Relaxed structures from a DFT study of Nb on B's site in free-standing monolayer h-BN

They can include metastable forms and reference structures, such as a clean host or a free molecule. Learned potentials proposed many of the starting structures, and made any amorphous part.

A slab (B80N81Nb, charge +2), relaxed in rev-vdW-DF2:
162
Lattice="22.5838 0 0 -11.2919 19.5581 0 0 0 16" pbc="T T F"
B 10.041 0.004 7.047
B 12.543 0.004 7.047
N 10.037 1.451 7.041
N 12.547 1.451 7.041
B 11.292 2.177 7.025
N 8.783 3.623 7.047
N 11.292 3.623 7.008
N 13.801 3.623 7.046
B 10.039 4.349 7.009
B 12.544 4.349 7.009
N 7.529 5.795 7.039
N 10.038 5.795 6.989
N 12.546 5.795 6.989
N 15.055 5.795 7.037
B 8.786 6.52 7
B 11.292 6.519 6.979
B 13.798 6.52 6.999
N 6.275 7.967 7.021
N 8.784 7.968 6.989
N 11.292 7.968 6.978
N 13.8 7.968 6.988
N 16.309 7.967 7.019
B 5.023 8.694 7.028
B 7.531 8.691 7.002
B 10.038 8.69 6.989
B 12.545 8.69 6.989
B 15.053 8.691 7
B 17.56 8.694 7.027
N -5.02 10.14 7.011
N -2.51 10.14 7.019
N 0 10.139 7.026
N 2.51 10.14 7.02
N 5.02 10.14 7.012
N 7.53 10.14 7.013
N 10.038 10.141 7.02
N 12.546 10.141 7.019
N 15.054 10.14 7.012
B -3.766 10.865 7.012
B -1.256 10.866 7.011
B 1.256 10.866 7.012
B 3.766 10.865 7.013
B 6.275 10.861 7.022
B 8.784 10.859 7.04
B 13.8 10.859 7.04
B 16.309 10.861 7.021
N -3.766 12.314 7.017
N -1.255 12.314 6.998
N 1.255 12.314 6.999
N 3.766 12.314 7.018
B -2.509 13.038 7.011
B 0 13.039 6.997
B 2.509 13.038 7.012
N -2.511 14.489 7.028
N 0 14.488 7.003
N 2.511 14.489 7.028
B -1.254 15.213 7.018
B 1.254 15.213 7.018
N -1.255 16.662 7.031
N 1.255 16.662 7.031
B 0 17.387 7.029
N 0 18.836 7.034
B 7.541 0.005 7.14
B 15.043 0.005 7.139
N 7.529 1.452 7.134
N 15.055 1.452 7.133
B 8.788 2.178 7.069
B 13.796 2.178 7.068
B 7.535 4.351 7.076
B 15.049 4.351 7.074
N 5.021 5.794 7.125
N 17.563 5.794 7.124
B 3.774 6.529 7.131
B 6.28 6.522 7.056
B 16.304 6.522 7.054
B 18.809 6.529 7.13
N -3.767 7.968 7.065
N -1.256 7.967 7.105
N 1.256 7.967 7.105
N 3.767 7.968 7.066
B -2.513 8.696 7.059
B 0 8.696 7.076
B 2.513 8.696 7.06
B 11.292 10.858 7.051
N -6.274 12.312 7.055
N 6.274 12.312 7.056
N 8.785 12.313 7.106
N 11.292 12.312 7.134
N 13.799 12.313 7.106
B -5.018 13.034 7.054
B 5.018 13.034 7.054
B 7.525 13.025 7.117
B 15.058 13.025 7.116
N -5.02 14.487 7.099
N 5.02 14.487 7.1
B -3.761 15.21 7.076
B 3.761 15.21 7.076
N -3.764 16.662 7.108
N 3.764 16.662 7.108
B -2.504 17.387 7.07
B 2.504 17.387 7.069
N -2.508 18.836 7.079
N 2.508 18.836 7.079
B 6.287 2.181 7.204
B 16.297 2.181 7.202
N 6.276 3.623 7.16
N 16.308 3.623 7.159
B 5.032 4.354 7.2
B 17.552 4.354 7.198
N -2.515 5.801 7.217
N 2.515 5.801 7.218
B -1.261 6.532 7.196
B 1.261 6.532 7.197
B 10.037 13.023 7.178
B 12.547 13.023 7.177
N -7.526 14.48 7.203
N 7.526 14.48 7.203
B -6.266 15.201 7.187
B 6.266 15.201 7.187
B -5.005 17.384 7.196
B 5.005 17.384 7.196
N -5.01 18.836 7.221
N 5.01 18.836 7.22
B 5.054 0.006 7.342
B 17.53 0.006 7.341
N 5.023 1.452 7.334
N 17.561 1.452 7.332
N 3.769 3.624 7.333
N 18.815 3.624 7.331
B 2.533 4.374 7.342
B 20.051 4.374 7.341
N 0 5.799 7.271
N 10.038 14.482 7.313
N 12.546 14.482 7.313
B 8.77 15.178 7.326
B 13.813 15.178 7.326
N -6.27 16.659 7.265
N 6.27 16.659 7.265
B 3.79 2.188 7.435
B 18.794 2.188 7.434
B 0 4.38 7.428
B 11.292 15.182 7.417
B -7.499 17.368 7.42
B 7.499 17.368 7.42
N -1.268 3.65 7.496
N 1.268 3.65 7.497
N -8.766 16.635 7.485
N 8.766 16.635 7.485
N -7.498 18.831 7.492
N 7.498 18.831 7.492
B 2.604 0.005 7.729
B 19.98 0.005 7.729
N 2.518 1.454 7.682
N 20.066 1.454 7.681
B 1.306 2.253 7.732
B 21.277 2.253 7.732
N 11.292 16.65 7.67
B 9.994 17.3 7.723
B 12.589 17.3 7.723
N 0 1.62 8.087
N -9.889 18.746 8.082
N 9.889 18.747 8.082
Nb -11.292 19.556 9.022

A slab (B80N81Nb, charge +1, net moment 1 μB), relaxed in rev-vdW-DF2:
162
Lattice="22.5838 0 0 -11.2919 19.5581 0 0 0 16" pbc="T T F"
N -5.02 10.141 7.047
N -2.51 10.141 7.041
N 0 10.141 7.041
N 2.51 10.141 7.04
N 5.02 10.141 7.044
B -3.765 10.865 7.041
B -1.255 10.866 7.036
B 1.255 10.866 7.035
B 3.765 10.865 7.039
N -3.764 12.314 7.041
N -1.255 12.314 7.03
N 1.255 12.314 7.03
N 3.764 12.314 7.039
B -2.509 13.038 7.036
B 0 13.039 7.028
B 2.509 13.038 7.034
N -2.509 14.488 7.04
N 0 14.488 7.029
N 2.509 14.488 7.039
B -1.254 15.212 7.035
B 1.254 15.212 7.034
N -1.254 16.661 7.039
N 1.254 16.661 7.038
B 0 17.386 7.039
N 0 18.835 7.044
B 7.538 0.003 7.107
B 10.04 0.003 7.054
B 12.544 0.003 7.054
B 15.046 0.003 7.106
N 7.528 1.451 7.115
N 10.037 1.45 7.062
N 12.546 1.451 7.061
N 15.056 1.451 7.114
B 8.786 2.176 7.083
B 11.292 2.176 7.062
B 13.798 2.176 7.083
N 8.783 3.623 7.085
N 11.292 3.623 7.068
N 13.8 3.623 7.084
B 7.533 4.349 7.103
B 10.039 4.348 7.074
B 12.545 4.348 7.074
B 15.051 4.349 7.103
N 5.021 5.794 7.115
N 7.529 5.795 7.085
N 10.038 5.795 7.074
N 12.546 5.795 7.074
N 15.054 5.795 7.085
N 17.563 5.794 7.116
B -1.259 6.528 7.139
B 1.259 6.528 7.139
B 3.772 6.527 7.107
B 6.277 6.52 7.084
B 8.785 6.52 7.074
B 11.292 6.519 7.073
B 13.799 6.52 7.074
B 16.306 6.52 7.085
B 18.812 6.527 7.108
N -3.767 7.97 7.067
N -1.256 7.969 7.077
N 1.256 7.969 7.077
N 3.767 7.97 7.065
N 6.275 7.967 7.062
N 8.784 7.968 7.069
N 11.292 7.968 7.074
N 13.8 7.968 7.07
N 16.309 7.967 7.064
B -2.512 8.695 7.059
B 0 8.696 7.063
B 2.512 8.695 7.058
B 5.022 8.694 7.055
B 7.53 8.691 7.062
B 10.038 8.69 7.074
B 12.546 8.69 7.074
B 15.054 8.691 7.063
B 17.562 8.694 7.057
N 7.529 10.14 7.062
N 10.038 10.14 7.084
N 12.546 10.14 7.085
N 15.054 10.14 7.064
B 6.274 10.862 7.054
B 8.784 10.861 7.083
B 11.292 10.86 7.103
B 13.8 10.861 7.085
B 16.31 10.862 7.056
N -6.273 12.311 7.066
N 6.273 12.311 7.064
N 8.784 12.313 7.114
N 13.799 12.313 7.116
B -5.018 13.035 7.058
B 5.018 13.035 7.056
B 7.526 13.028 7.106
B 15.058 13.028 7.108
N -5.018 14.486 7.077
N 5.018 14.486 7.074
B -6.268 15.204 7.139
B -3.761 15.21 7.062
B 3.761 15.21 7.061
B 6.268 15.204 7.137
N -3.763 16.661 7.076
N 3.763 16.661 7.074
B -5.009 17.384 7.138
B -2.506 17.386 7.057
B 2.506 17.386 7.056
B 5.009 17.384 7.137
N -2.507 18.835 7.065
N 2.507 18.835 7.064
B 6.28 2.178 7.177
B 16.304 2.178 7.177
N 6.275 3.623 7.151
N 16.309 3.623 7.151
B 5.027 4.35 7.177
B 17.557 4.35 7.178
N -2.515 5.802 7.157
N 0 5.801 7.194
N 2.515 5.802 7.157
N 11.292 12.312 7.151
B 10.038 13.03 7.177
B 12.546 13.03 7.178
N -7.524 14.479 7.157
N 7.524 14.479 7.155
N -6.268 16.658 7.194
N 6.268 16.658 7.193
N -5.009 18.835 7.156
N 5.009 18.835 7.155
B 5.048 0.004 7.277
B 17.536 0.004 7.277
N 5.021 1.452 7.286
N 17.563 1.452 7.286
N 3.768 3.623 7.286
N 18.816 3.623 7.286
B 2.528 4.369 7.277
B 20.056 4.369 7.278
N 10.039 14.484 7.285
N 12.545 14.484 7.286
B 8.772 15.184 7.276
B 13.812 15.184 7.277
B 3.778 2.181 7.399
B 18.806 2.181 7.4
N -1.27 3.655 7.422
N 1.27 3.655 7.422
B 0 4.373 7.351
B 11.292 15.196 7.399
N -8.762 16.631 7.421
N 8.762 16.631 7.421
B -7.504 17.371 7.35
B 7.504 17.371 7.35
N -7.492 18.83 7.421
N 7.492 18.83 7.421
N 2.518 1.454 7.656
N 20.066 1.454 7.657
B -1.296 2.257 7.712
B 1.296 2.257 7.712
N 11.292 16.651 7.656
B -9.985 17.308 7.712
B 9.985 17.308 7.712
B -8.689 19.552 7.712
B 8.689 19.551 7.712
N 0 1.67 8.085
N -9.846 18.723 8.084
N 9.846 18.723 8.085
Nb 0 0 8.972

A slab (B80N81Nb, net moment 2 μB), relaxed in rev-vdW-DF2:
162
Lattice="22.5838 0 0 -11.2919 19.5581 0 0 0 16" pbc="T T F"
B -5.02 8.693 6.939
B -2.51 8.695 6.924
B 0 8.695 6.921
B 2.51 8.695 6.924
B 5.02 8.693 6.938
N -5.019 10.141 6.912
N -2.51 10.143 6.883
N 0 10.144 6.875
N 2.51 10.143 6.883
N 5.019 10.141 6.912
B -6.274 10.864 6.936
B -3.765 10.867 6.892
B -1.255 10.868 6.87
B 1.255 10.868 6.87
B 3.765 10.867 6.893
B 6.274 10.864 6.937
N -3.765 12.316 6.894
N -1.255 12.317 6.864
N 1.255 12.317 6.864
N 3.765 12.316 6.895
B -5.02 13.04 6.939
B -2.51 13.041 6.886
B 0 13.042 6.868
B 2.51 13.041 6.886
B 5.02 13.04 6.94
N -2.511 14.49 6.909
N 0 14.491 6.886
N 2.511 14.49 6.91
B -1.255 15.215 6.91
B 1.255 15.215 6.91
N -1.256 16.663 6.944
N 1.256 16.663 6.944
B 10.036 0.001 7.013
B 12.548 0.001 7.013
N 10.035 1.449 7.03
N 12.549 1.449 7.03
B 11.292 2.172 7.025
N 11.292 3.621 7.021
B 10.036 4.344 7.021
B 12.548 4.344 7.021
N 7.526 5.793 7.024
N 10.037 5.793 7
N 12.547 5.793 7
N 15.057 5.793 7.024
B -3.766 6.523 7.031
B -1.256 6.526 7.05
B 1.256 6.526 7.05
B 3.766 6.523 7.03
B 6.272 6.517 7.012
B 8.782 6.517 6.995
B 11.292 6.517 6.989
B 13.802 6.517 6.996
B 16.312 6.517 7.013
N -3.765 7.97 6.953
N -1.255 7.972 6.951
N 1.255 7.972 6.951
N 3.765 7.97 6.953
N 6.273 7.966 6.962
N 8.782 7.966 6.972
N 11.292 7.966 6.977
N 13.802 7.966 6.972
N 16.311 7.966 6.962
B 7.528 8.69 6.959
B 10.037 8.69 6.976
B 12.547 8.69 6.976
B 15.056 8.69 6.959
N 7.529 10.14 6.953
N 10.037 10.139 6.99
N 12.546 10.139 6.99
N 15.055 10.14 6.953
B 8.783 10.864 6.989
B 11.292 10.863 7.018
B 13.801 10.864 6.989
N -6.273 12.313 6.955
N 6.273 12.313 6.956
N 8.784 12.312 7.036
N 13.8 12.312 7.035
B -7.527 13.034 7.024
B 7.527 13.034 7.024
N -5.02 14.488 6.979
N 5.02 14.488 6.98
B -3.765 15.214 6.963
B 3.765 15.214 6.964
N -3.766 16.663 7.008
N 3.766 16.663 7.009
B -2.511 17.387 6.99
B 0 17.387 6.956
B 2.511 17.387 6.991
N -2.511 18.835 7.026
N 0 18.835 6.988
N 2.511 18.835 7.027
B 7.526 0.001 7.093
B 15.057 0.001 7.094
N 7.522 1.449 7.11
N 15.061 1.449 7.111
B 8.779 2.172 7.061
B 13.805 2.172 7.062
N 6.27 3.621 7.141
N 8.78 3.621 7.05
N 13.803 3.621 7.051
N 16.314 3.621 7.142
B 7.525 4.344 7.069
B 15.059 4.344 7.07
N -2.512 5.804 7.091
N 0 5.807 7.12
N 2.512 5.804 7.09
N 5.017 5.793 7.061
N 17.567 5.793 7.062
N 11.292 12.311 7.084
B 10.038 13.035 7.117
B 12.546 13.035 7.117
N -7.525 14.479 7.092
N 7.525 14.479 7.092
B -6.273 15.21 7.071
B 6.273 15.21 7.072
B -5.019 17.386 7.101
B 5.019 17.386 7.102
N -5.019 18.835 7.148
N 5.019 18.835 7.15
B 6.266 2.173 7.182
B 16.318 2.173 7.183
B 5.015 4.345 7.158
B 17.569 4.345 7.159
B -2.516 4.365 7.248
B 2.516 4.365 7.247
N 10.038 14.48 7.243
N 12.546 14.48 7.243
B 8.775 15.194 7.231
B 13.809 15.194 7.23
N -6.272 16.659 7.15
N 6.272 16.659 7.151
B 5.024 0 7.283
B 17.56 0.001 7.284
N 5.011 1.451 7.302
N 17.572 1.451 7.302
N 3.762 3.623 7.283
N 18.822 3.624 7.283
B 0 4.373 7.314
B -7.52 17.377 7.319
B 7.52 17.377 7.319
B 3.754 2.174 7.417
B 18.83 2.174 7.418
N -1.265 3.662 7.401
N 1.265 3.662 7.401
B 11.292 15.202 7.371
N -8.765 16.63 7.38
N 8.765 16.63 7.38
N -7.512 18.831 7.41
N 7.512 18.831 7.411
N 11.292 16.638 7.64
N 2.504 1.459 7.678
N 20.08 1.46 7.678
B -9.993 17.325 7.695
B 9.993 17.325 7.695
B -8.745 19.542 7.706
B 8.745 19.542 7.705
B -1.266 2.259 7.758
B 1.266 2.259 7.759
N -9.887 18.719 8.044
N 9.887 18.719 8.042
N 0 1.705 8.184
Nb 11.292 19.544 9.136

A slab (B80N81Nb, charge -1, net moment 3 μB), relaxed in rev-vdW-DF2:
162
Lattice="22.5838 0 0 -11.2919 19.5581 0 0 0 16" pbc="T T F"
B 0 13.039 6.746
N -5.019 10.141 6.844
N -2.51 10.14 6.802
N 0 10.14 6.787
N 2.509 10.14 6.801
N 5.019 10.141 6.842
B -3.764 10.865 6.811
B -1.255 10.864 6.776
B 1.255 10.864 6.776
B 3.764 10.865 6.811
N -3.765 12.315 6.797
N -1.255 12.314 6.75
N 1.255 12.314 6.751
N 3.765 12.315 6.8
B -5.021 13.041 6.849
B -2.511 13.039 6.772
B 2.511 13.04 6.775
N -2.511 14.488 6.781
N 0 14.488 6.75
N 2.51 14.488 6.786
B -3.767 15.214 6.842
B -1.256 15.213 6.772
B 1.256 15.213 6.776
N -1.255 16.661 6.798
N 1.255 16.661 6.802
B 0 17.386 6.812
N 0 18.834 6.845
B 10.035 0 6.877
B 12.548 -0.001 6.881
N 10.035 1.449 6.904
N 12.548 1.449 6.909
B 11.292 2.172 6.909
N 11.292 3.621 6.919
B 10.035 4.344 6.929
B 12.549 4.344 6.933
N 10.036 5.795 6.922
N 12.547 5.795 6.926
B 6.268 6.515 6.949
B 8.78 6.518 6.926
B 11.292 6.519 6.92
B 13.804 6.518 6.933
N -3.764 7.967 6.897
N -1.255 7.967 6.89
N 1.254 7.967 6.888
N 3.763 7.967 6.891
N 6.272 7.967 6.901
N 8.782 7.969 6.913
N 11.292 7.969 6.921
N 13.802 7.968 6.918
N 16.312 7.967 6.908
B -5.017 8.691 6.881
B -2.508 8.69 6.86
B 0 8.689 6.852
B 2.508 8.69 6.856
B 5.017 8.691 6.875
B 7.526 8.693 6.902
B 10.037 8.696 6.925
B 12.547 8.695 6.927
B 15.057 8.693 6.907
N 7.529 10.143 6.9
N 15.055 10.143 6.901
B -6.274 10.868 6.874
B 6.274 10.868 6.874
B 8.783 10.872 6.947
B 13.8 10.872 6.947
N -6.274 12.315 6.885
N 6.274 12.315 6.89
B 5.02 13.041 6.855
N -5.02 14.488 6.877
N 5.019 14.488 6.886
B 3.767 15.214 6.851
N -3.765 16.661 6.878
N 3.765 16.661 6.889
B -2.512 17.386 6.851
B 2.512 17.386 6.86
N -2.51 18.834 6.888
N 2.51 18.834 6.897
B 7.524 -0.001 6.971
B 15.059 -0.001 6.984
N 7.523 1.448 6.999
N 15.06 1.448 7.012
B 8.776 2.171 6.95
B 13.807 2.171 6.959
N 8.78 3.621 6.954
N 13.804 3.621 6.962
B 7.521 4.343 6.988
B 15.062 4.343 6.999
N -2.51 5.798 7.047
N 2.51 5.798 7.04
N 5.016 5.792 7.001
N 7.526 5.794 6.952
N 15.058 5.794 6.962
N 17.568 5.792 7.012
B -3.761 6.517 6.984
B -1.253 6.516 7
B 1.253 6.516 6.996
B 3.761 6.517 6.975
B 16.316 6.515 6.959
N 10.037 10.144 6.95
N 12.546 10.144 6.95
B 11.292 10.873 6.985
N 8.784 12.319 6.998
N 13.799 12.319 6.995
B -7.529 13.043 6.968
B 7.529 13.043 6.973
N -7.526 14.485 7.029
N 7.526 14.485 7.038
B -6.275 15.215 6.984
B 6.275 15.215 6.995
B -5.022 17.386 6.985
B 5.022 17.385 6.999
N -5.016 18.833 7.031
N 5.015 18.833 7.046
B 6.262 2.169 7.094
B 16.321 2.169 7.108
N 6.27 3.62 7.064
N 16.313 3.62 7.078
B 5.009 4.339 7.095
B 17.574 4.339 7.108
N 0 5.799 7.068
N 11.292 12.318 7.06
B 10.039 13.051 7.092
B 12.545 13.051 7.09
N -6.27 16.659 7.052
N 6.27 16.659 7.066
N 5.016 1.448 7.22
N 17.567 1.448 7.235
N 3.762 3.62 7.224
N 18.821 3.62 7.235
B -2.508 4.35 7.204
B 2.508 4.35 7.196
N 10.038 14.49 7.22
N 12.546 14.49 7.216
B -8.779 15.211 7.186
B 8.779 15.211 7.193
B -7.523 17.382 7.242
B -6.271 19.555 7.189
B 6.27 19.555 7.203
N -1.263 3.645 7.343
N 1.264 3.645 7.338
B 0 4.352 7.257
N -8.767 16.641 7.327
N 8.767 16.641 7.336
B 7.523 17.382 7.255
N -7.503 18.83 7.328
N 7.503 18.829 7.342
B 3.748 2.164 7.359
B 18.836 2.164 7.371
B 11.292 15.23 7.355
N 2.517 1.452 7.628
N 20.068 1.452 7.637
N 11.292 16.652 7.625
B -1.25 2.22 7.695
B 1.251 2.22 7.69
B -9.993 17.364 7.682
B 9.995 17.364 7.687
B -8.743 19.531 7.684
B 8.743 19.531 7.693
N 0.001 1.648 8.068
N -9.863 18.733 8.061
N 9.865 18.733 8.066
Nb -11.289 19.554 9.254
